Relaxed structures: Ni2Ga with Sn on 2 of 8 Ga sites

The cell and atoms relaxed within their starting symmetry. The learned potential PET-MAD chose the sites of any additives.

The crystal (Ga6Ni16Sn2), relaxed in r2SCAN:
{"group": "P-1", "cell": {"a": 6.425, "b": 6.449, "c": 8.142, "alpha": 72.14, "beta": 72.3, "gamma": 66.18}, "sites": [["Ga", "2i", 0.2104, 0.5414, 0.8081], ["Ga", "2i", 0.2828, 0.9465, 0.9426], ["Ga", "2i", 0.3107, 0.9638, 0.4229], ["Ni", "1e", 0.5, 0.5, 0], ["Ni", "1h", 0.5, 0.5, 0.5], ["Ni", "2i", 0.0079, 0.9972, 0.2399], ["Ni", "2i", 0.0274, 0.7039, 0.0548], ["Ni", "2i", 0.0481, 0.7438, 0.561], ["Ni", "2i", 0.2505, 0.2462, 0.6256], ["Ni", "2i", 0.2527, 0.2462, 0.1281], ["Ni", "2i", 0.4333, 0.8016, 0.6874], ["Ni", "2i", 0.4774, 0.803, 0.174], ["Sn", "2i", 0.2078, 0.5388, 0.3143]]}
